Relaxed surfaces of W2Sn3O9 (P63/m)

Miller indices refer to the conventional cell with roughly a = 7.3 Å, c = 11.1 Å. A slab's termination, or an adsorbate's site, needn't be the most stable one. Unless it was free, the lattice is the bulk crystal's, which may come from another functional.

A (0001) slab (18 O, 6 Sn and 4 W atoms), relaxed in r2SCAN:
28
Lattice="7.1521 0 0 -3.5761 6.1939 0 0 0 28.5478" pbc="T T F"
O 0 4.129 7.442
W 0 4.129 9.145
O 0.473 2.495 9.76
O -1.652 4.537 9.76
O 1.179 5.356 9.76
Sn 5.184 0.676 11.192
Sn 1.569 1.366 11.192
Sn 3.975 4.152 11.192
O 0 0 11.27
O 0.522 2.521 12.675
O -1.654 4.481 12.675
O 1.131 5.385 12.675
W 0 4.129 13.278
O 3.576 2.065 13.535
O 0 4.129 15.013
W 3.576 2.065 15.27
O 2.445 0.808 15.872
O 5.23 1.713 15.872
O 3.054 3.673 15.872
O 0 0 17.277
Sn -0.399 2.042 17.356
Sn 2.007 4.827 17.356
Sn -1.608 5.518 17.356
O 2.397 0.838 18.788
O 5.228 1.657 18.788
O 3.103 3.699 18.788
W 3.576 2.065 19.402
O 3.576 2.065 21.106
